Relaxed structures from a DFT study of interstitial H at the C core of the Lomer edge dislocation in SiC (F-43m)

They can include metastable forms and reference structures, such as a clean host or a free molecule. Learned potentials proposed many of the starting structures, and made any amorphous part.

The defect in the dipole's cell (C280HSi280, charge +1), relaxed in r2SCAN:
561
Lattice="15.3561 -15.482 -1.5404 15.3562 15.482 1.5401 0 0 12.3218" pbc="T T T"
Si 15.331 -13.812 0
C 16.978 -12.722 0
C 13.934 -12.642 0
Si 15.746 -9.397 -0.001
Si 18.822 -9.448 -0.001
Si 12.737 -9.319 0
Si 9.728 -9.208 0
C 20.425 -8.359 -0.003
C 14.275 -8.266 0
C 17.31 -8.307 -0.001
C 8.187 -8.197 0
C 11.269 -8.209 0
Si 6.65 -5.163 0
Si 9.723 -5.163 0
Si 12.728 -5.074 0
Si 15.717 -4.994 -0.001
Si 18.789 -4.963 -0.004
Si 21.902 -4.932 -0.019
Si 25.125 -4.883 0.013
C 8.187 -4.177 0
C 5.18 -4.059 0
C 11.193 -4.059 0
C 14.156 -3.907 0
C 17.199 -3.864 -0.001
C 20.305 -3.803 -0.003
C 26.753 -3.781 0.006
C 23.49 -3.712 -0.009
Si 7.04 -1.039 0
Si 9.338 -1.039 0
Si 4.186 -0.676 0
Si 12.194 -0.677 0
Si 1.145 -0.579 -0.001
Si 15.241 -0.583 -0.001
Si 18.338 -0.514 -0.005
Si 28.774 -0.5 -0.006
Si 21.527 -0.36 -0.019
C 15.089 -14.898 1.541
Si 14.082 -11.556 1.543
Si 17.127 -11.631 1.541
C 18.76 -10.562 1.54
C 15.668 -10.487 1.541
C 12.68 -10.373 1.541
Si 8.186 -7.184 1.54
Si 11.269 -7.188 1.54
Si 14.28 -7.199 1.54
Si 17.312 -7.2 1.54
Si 20.413 -7.223 1.54
Si 23.537 -7.217 1.54
C 6.64 -6.178 1.54
C 9.732 -6.178 1.54
C 12.773 -6.12 1.54
C 15.78 -6.085 1.54
C 18.852 -6.082 1.54
C 21.965 -6.051 1.54
Si 8.188 -3.175 1.54
Si 5.257 -3.017 1.54
Si 11.121 -3.018 1.54
Si 14.029 -2.823 1.54
Si 17.064 -2.765 1.54
Si 23.074 -2.795 1.54
Si 20.152 -2.692 1.54
Si 26.954 -2.658 1.54
C 6.775 -2.047 1.54
C 9.603 -2.048 1.54
C 3.94 -1.757 1.54
C 12.44 -1.758 1.54
C 15.451 -1.671 1.54
H 24.634 -1.731 1.541
C 18.523 -1.613 1.54
C 28.596 -1.595 1.54
C 21.684 -1.503 1.54
C 25.669 -1.294 1.54
Si 6.24 1.436 1.54
Si 10.141 1.435 1.54
Si 3.057 1.6 1.54
Si 13.326 1.598 1.54
Si 16.414 1.661 1.54
Si 19.438 1.756 1.54
Si 27.678 1.784 1.54
Si 22.263 2.077 1.54
Si 24.842 2.094 1.54
C 8.189 2.41 1.54
C 4.785 2.657 1.54
C 11.595 2.656 1.54
C 14.762 2.756 1.54
C 17.817 2.824 1.54
C 20.707 3.038 1.54
C 26.396 3.052 1.54
C 23.545 3.319 1.54
Si 6.619 5.941 1.539
Si 9.754 5.944 1.54
Si 12.905 6.039 1.54
Si 15.986 6.083 1.54
Si 18.995 6.16 1.54
Si 22.002 6.273 1.54
C 8.184 7.112 1.54
C 11.298 7.132 1.54
C 14.419 7.177 1.54
C 17.456 7.215 1.54
C 20.461 7.272 1.54
Si 19 10.409 1.54
Si 12.919 10.531 1.539
Si 16.006 10.491 1.539
C 14.524 11.624 1.541
C 17.572 11.576 1.54
Si 15.327 -13.813 3.084
C 16.976 -12.722 3.081
C 13.931 -12.641 3.086
Si 15.745 -9.397 3.082
Si 18.822 -9.448 3.082
Si 12.736 -9.319 3.082
Si 9.727 -9.208 3.081
C 20.425 -8.359 3.083
C 14.274 -8.266 3.081
C 17.31 -8.307 3.082
C 8.186 -8.197 3.08
C 11.268 -8.209 3.081
Si 6.65 -5.163 3.081
Si 9.723 -5.163 3.081
Si 12.728 -5.074 3.081
Si 15.717 -4.994 3.081
Si 18.789 -4.963 3.085
Si 21.902 -4.932 3.099
Si 25.125 -4.883 3.067
C 8.187 -4.177 3.081
C 5.18 -4.059 3.08
C 11.193 -4.059 3.08
C 14.156 -3.907 3.08
C 17.199 -3.863 3.081
C 20.305 -3.803 3.083
C 26.753 -3.781 3.074
C 23.49 -3.712 3.089
Si 7.04 -1.039 3.081
Si 9.338 -1.039 3.081
Si 4.186 -0.676 3.081
Si 12.194 -0.677 3.081
Si 1.145 -0.579 3.082
Si 15.241 -0.583 3.082
Si 18.338 -0.514 3.086
Si 28.774 -0.5 3.087
Si 21.527 -0.36 3.099
Si 25.654 -0.278 3.125
C 5.902 0.379 3.08
C 10.478 0.378 3.081
C 2.809 0.518 3.081
C 13.574 0.515 3.081
C 16.66 0.574 3.081
C 19.758 0.664 3.08
C 27.381 0.709 3.098
C 22.737 1.048 3.077
C 24.384 1.07 3.078
Si 8.189 3.576 3.081
Si 4.909 3.76 3.081
Si 11.469 3.761 3.08
Si 14.608 3.849 3.081
Si 17.658 3.916 3.08
Si 20.611 4.096 3.08
Si 26.482 4.104 3.082
Si 23.544 4.288 3.08
C 6.597 4.784 3.081
C 9.779 4.785 3.08
C 12.971 4.922 3.08
C 16.068 4.99 3.08
C 19.056 5.103 3.08
C 22.013 5.266 3.08
C 25.074 5.268 3.08
Si 11.301 8.275 3.08
Si 14.41 8.287 3.08
Si 17.447 8.284 3.08
Si 20.459 8.294 3.08
C 9.736 9.446 3.08
C 12.865 9.408 3.08
C 15.946 9.399 3.08
C 18.955 9.362 3.08
Si 14.679 12.727 3.08
Si 17.708 12.66 3.08
C 16.293 13.817 3.08
C 15.072 -14.903 4.62
Si 14.08 -11.557 4.625
Si 17.125 -11.631 4.622
C 18.76 -10.562 4.622
C 15.667 -10.487 4.623
C 12.679 -10.373 4.622
Si 8.186 -7.184 4.621
Si 11.269 -7.188 4.621
Si 14.282 -7.198 4.621
Si 17.315 -7.198 4.623
Si 20.418 -7.217 4.626
Si 23.543 -7.211 4.621
C 6.64 -6.178 4.621
C 9.732 -6.178 4.621
C 12.774 -6.12 4.621
C 15.782 -6.084 4.621
C 18.857 -6.081 4.624
C 21.974 -6.049 4.633
Si 8.187 -3.174 4.621
Si 5.253 -3.017 4.621
Si 11.122 -3.017 4.621
Si 14.034 -2.823 4.621
Si 17.083 -2.761 4.622
Si 20.236 -2.67 4.627
Si 26.843 -2.66 4.62
Si 23.526 -2.513 4.622
C 6.772 -2.048 4.621
C 9.603 -2.048 4.621
C 3.933 -1.758 4.62
C 12.443 -1.758 4.621
C 15.459 -1.671 4.621
C 18.55 -1.614 4.621
C 28.539 -1.605 4.618
C 21.757 -1.483 4.622
C 25.332 -1.467 4.606
Si 6.238 1.436 4.621
Si 10.141 1.435 4.621
Si 3.055 1.599 4.622
Si 13.325 1.598 4.621
Si 16.414 1.662 4.622
Si 19.436 1.757 4.623
Si 27.675 1.782 4.635
Si 22.258 2.079 4.62
Si 24.838 2.093 4.625
C 8.189 2.41 4.621
C 4.783 2.657 4.621
C 11.595 2.656 4.621
C 14.762 2.756 4.621
C 17.815 2.826 4.62
C 20.703 3.04 4.619
C 26.392 3.052 4.623
C 23.543 3.319 4.619
Si 6.619 5.941 4.622
Si 9.754 5.944 4.621
Si 12.905 6.039 4.621
Si 15.985 6.083 4.621
Si 18.995 6.16 4.62
Si 22.002 6.273 4.62
C 8.184 7.112 4.621
C 11.298 7.132 4.621
C 14.418 7.177 4.621
C 17.456 7.215 4.62
C 20.461 7.272 4.62
Si 19 10.409 4.621
Si 12.919 10.531 4.622
Si 16.006 10.491 4.621
C 14.524 11.624 4.62
C 17.572 11.576 4.621
Si 15.318 -13.818 6.161
C 16.971 -12.725 6.161
C 13.92 -12.65 6.161
Si 15.747 -9.396 6.162
Si 18.824 -9.446 6.163
Si 12.736 -9.318 6.161
Si 9.727 -9.207 6.161
C 20.429 -8.356 6.164
C 14.275 -8.265 6.161
C 17.312 -8.305 6.162
C 8.186 -8.197 6.161
C 11.268 -8.209 6.161
Si 6.649 -5.162 6.161
Si 9.724 -5.162 6.161
Si 12.731 -5.073 6.161
Si 15.725 -4.991 6.161
Si 18.811 -4.952 6.162
Si 21.96 -4.875 6.164
Si 25.124 -4.871 6.159
C 8.187 -4.177 6.161
C 5.179 -4.059 6.161
C 11.195 -4.059 6.161
C 14.161 -3.907 6.161
C 17.21 -3.862 6.161
C 20.332 -3.793 6.161
C 26.751 -3.785 6.159
C 23.542 -3.682 6.153
Si 7.038 -1.039 6.161
Si 9.337 -1.039 6.161
Si 4.18 -0.677 6.161
Si 12.195 -0.678 6.161
Si 1.131 -0.581 6.161
Si 15.244 -0.584 6.162
Si 18.347 -0.516 6.163
Si 28.741 -0.511 6.162
Si 21.542 -0.361 6.166
Si 25.544 -0.359 6.163
C 5.899 0.378 6.161
C 10.478 0.378 6.161
C 2.802 0.516 6.161
C 13.575 0.515 6.161
C 16.661 0.574 6.161
C 19.758 0.669 6.161
C 27.334 0.678 6.161
C 22.726 1.064 6.161
C 24.364 1.068 6.161
Si 8.189 3.577 6.161
Si 4.908 3.761 6.162
Si 11.468 3.761 6.161
Si 14.607 3.85 6.161
Si 17.657 3.916 6.161
Si 20.609 4.097 6.16
Si 26.48 4.104 6.163
Si 23.543 4.287 6.161
C 6.597 4.784 6.162
C 9.779 4.786 6.161
C 12.971 4.923 6.161
C 16.067 4.991 6.161
C 19.054 5.104 6.16
C 22.012 5.266 6.16
C 25.072 5.268 6.161
Si 11.298 8.281 6.16
Si 14.41 8.288 6.161
Si 17.447 8.284 6.161
Si 20.459 8.294 6.161
C 12.866 9.409 6.161
C 15.946 9.399 6.161
C 18.955 9.362 6.161
C 9.738 9.458 6.155
Si 14.645 12.725 6.161
Si 17.696 12.66 6.161
C 16.273 13.814 6.16
C 15.072 -14.904 7.701
Si 14.08 -11.557 7.697
Si 17.125 -11.631 7.7
C 18.76 -10.562 7.701
C 15.668 -10.487 7.699
C 12.679 -10.373 7.7
Si 8.186 -7.184 7.701
Si 11.27 -7.187 7.701
Si 14.284 -7.197 7.701
Si 17.32 -7.195 7.701
Si 20.431 -7.204 7.701
Si 23.545 -7.203 7.701
C 6.64 -6.177 7.701
C 9.733 -6.177 7.701
C 12.775 -6.119 7.701
C 15.785 -6.083 7.701
C 18.863 -6.076 7.701
C 21.987 -6.031 7.701
Si 8.187 -3.174 7.701
Si 5.252 -3.017 7.701
Si 11.122 -3.017 7.701
Si 14.036 -2.823 7.701
Si 17.089 -2.76 7.701
Si 20.247 -2.666 7.701
Si 26.838 -2.662 7.701
Si 23.544 -2.529 7.701
C 6.771 -2.048 7.701
C 9.603 -2.048 7.701
C 3.931 -1.758 7.701
C 12.443 -1.759 7.701
C 15.461 -1.672 7.701
C 18.554 -1.614 7.701
C 28.532 -1.609 7.701
C 21.766 -1.481 7.701
C 25.319 -1.477 7.701
Si 6.236 1.435 7.701
Si 10.14 1.435 7.701
Si 3.051 1.598 7.701
Si 13.325 1.598 7.701
Si 16.414 1.661 7.701
Si 19.435 1.758 7.701
Si 27.654 1.763 7.701
Si 22.255 2.084 7.701
Si 24.834 2.087 7.701
C 8.189 2.41 7.701
C 4.782 2.656 7.701
C 11.595 2.656 7.701
C 14.761 2.757 7.701
C 17.814 2.827 7.701
C 20.701 3.043 7.701
C 26.388 3.049 7.701
C 23.543 3.32 7.701
Si 6.622 5.944 7.702
Si 9.754 5.947 7.701
Si 12.904 6.041 7.701
Si 15.985 6.084 7.701
Si 18.995 6.16 7.701
Si 22.001 6.273 7.701
C 8.187 7.115 7.702
C 11.298 7.135 7.701
C 14.418 7.178 7.701
C 17.456 7.215 7.701
C 20.46 7.272 7.701
Si 18.998 10.409 7.701
Si 12.916 10.536 7.701
Si 16.003 10.493 7.701
C 14.52 11.624 7.701
C 17.569 11.576 7.701
Si 15.327 -13.813 9.238
C 16.976 -12.723 9.24
C 13.931 -12.641 9.236
Si 15.747 -9.397 9.24
Si 18.824 -9.446 9.239
Si 12.737 -9.318 9.24
Si 9.728 -9.208 9.241
C 20.429 -8.356 9.238
C 14.276 -8.265 9.241
C 17.312 -8.306 9.24
C 8.186 -8.197 9.241
C 11.269 -8.209 9.241
Si 6.649 -5.162 9.241
Si 9.724 -5.162 9.241
Si 12.731 -5.073 9.241
Si 15.725 -4.991 9.241
Si 18.811 -4.952 9.24
Si 21.96 -4.875 9.238
Si 25.124 -4.871 9.243
C 8.187 -4.177 9.241
C 5.179 -4.059 9.241
C 11.195 -4.059 9.241
C 14.161 -3.907 9.241
C 17.21 -3.862 9.241
C 20.332 -3.793 9.241
C 26.751 -3.785 9.243
C 23.542 -3.682 9.248
Si 7.038 -1.039 9.241
Si 9.337 -1.039 9.241
Si 4.18 -0.677 9.241
Si 12.195 -0.678 9.241
Si 1.131 -0.581 9.241
Si 15.244 -0.584 9.241
Si 18.347 -0.516 9.239
Si 28.741 -0.511 9.24
Si 21.542 -0.361 9.236
Si 25.544 -0.359 9.239
C 5.899 0.378 9.241
C 10.478 0.378 9.241
C 2.802 0.516 9.242
C 13.575 0.515 9.241
C 16.661 0.574 9.241
C 19.758 0.669 9.241
C 27.334 0.678 9.241
C 22.726 1.064 9.242
C 24.364 1.068 9.242
Si 8.189 3.577 9.241
Si 4.909 3.761 9.241
Si 11.468 3.762 9.241
Si 14.607 3.85 9.241
Si 17.657 3.916 9.241
Si 20.609 4.096 9.242
Si 26.48 4.104 9.239
Si 23.543 4.287 9.241
C 6.598 4.785 9.241
C 9.779 4.787 9.241
C 12.97 4.924 9.241
C 16.067 4.991 9.242
C 19.054 5.103 9.242
C 22.012 5.266 9.242
C 25.073 5.268 9.241
Si 11.298 8.283 9.241
Si 14.409 8.29 9.241
Si 17.446 8.285 9.241
Si 20.459 8.294 9.241
C 12.866 9.411 9.241
C 15.945 9.4 9.241
C 18.954 9.363 9.241
C 9.742 9.456 9.241
Si 14.64 12.725 9.241
Si 17.694 12.661 9.241
C 16.27 13.813 9.241
C 15.089 -14.898 10.78
Si 14.082 -11.556 10.779
Si 17.127 -11.631 10.78
C 18.761 -10.561 10.78
C 15.669 -10.487 10.78
C 12.681 -10.373 10.781
Si 8.186 -7.184 10.781
Si 11.269 -7.188 10.781
Si 14.282 -7.198 10.781
Si 17.315 -7.198 10.779
Si 20.418 -7.218 10.776
Si 23.543 -7.211 10.781
C 6.64 -6.177 10.781
C 9.733 -6.178 10.781
C 12.774 -6.12 10.781
C 15.782 -6.085 10.781
C 18.857 -6.081 10.778
C 21.974 -6.049 10.769
Si 8.187 -3.174 10.782
Si 5.253 -3.017 10.782
Si 11.122 -3.017 10.781
Si 14.034 -2.823 10.781
Si 17.083 -2.761 10.78
Si 20.236 -2.67 10.775
Si 26.843 -2.66 10.782
Si 23.526 -2.513 10.78
C 6.772 -2.048 10.782
C 9.603 -2.048 10.781
C 3.933 -1.758 10.782
C 12.443 -1.758 10.781
C 15.459 -1.671 10.781
C 18.55 -1.614 10.781
C 28.539 -1.606 10.784
C 21.757 -1.483 10.78
C 25.332 -1.467 10.796
Si 6.239 1.435 10.781
Si 10.141 1.435 10.781
Si 3.055 1.599 10.781
Si 13.325 1.598 10.781
Si 16.414 1.662 10.78
Si 19.436 1.757 10.779
Si 27.675 1.782 10.767
Si 22.258 2.079 10.782
Si 24.838 2.093 10.777
C 8.189 2.41 10.781
C 4.784 2.657 10.781
C 11.595 2.656 10.781
C 14.761 2.756 10.781
C 17.815 2.826 10.782
C 20.703 3.04 10.783
C 26.392 3.052 10.779
C 23.543 3.319 10.783
Si 6.622 5.944 10.781
Si 9.754 5.947 10.781
Si 12.904 6.041 10.782
Si 15.985 6.084 10.782
Si 18.995 6.16 10.782
Si 22.002 6.273 10.782
C 8.188 7.115 10.781
C 11.298 7.135 10.782
C 14.418 7.178 10.782
C 17.456 7.215 10.782
C 20.461 7.272 10.782
Si 18.998 10.409 10.781
Si 12.916 10.536 10.781
Si 16.003 10.493 10.781
C 14.52 11.624 10.782
C 17.569 11.576 10.782
Si 25.653 -0.278 12.277
C 5.902 0.379 12.322
C 10.478 0.378 12.322
C 2.809 0.518 12.322
C 13.574 0.515 12.321
C 16.66 0.574 12.321
C 19.758 0.664 12.322
C 27.381 0.709 12.304
C 22.737 1.048 12.325
C 24.384 1.07 12.324
Si 8.189 3.577 12.321
Si 4.91 3.761 12.321
Si 11.469 3.761 12.322
Si 14.608 3.85 12.322
Si 17.658 3.916 12.322
Si 20.611 4.096 12.322
Si 26.482 4.104 12.32
Si 23.544 4.288 12.322
C 6.597 4.785 12.321
C 9.779 4.786 12.321
C 12.971 4.922 12.322
C 16.068 4.99 12.322
C 19.056 5.103 12.322
C 22.013 5.266 12.322
C 25.074 5.268 12.322
Si 11.298 8.281 12.323
Si 14.41 8.289 12.322
Si 17.447 8.284 12.322
Si 20.459 8.294 12.322
C 12.866 9.409 12.322
C 15.946 9.399 12.321
C 18.955 9.362 12.322
C 9.738 9.458 12.327
Si 14.645 12.725 12.322
Si 17.696 12.66 12.322
C 16.273 13.814 12.322
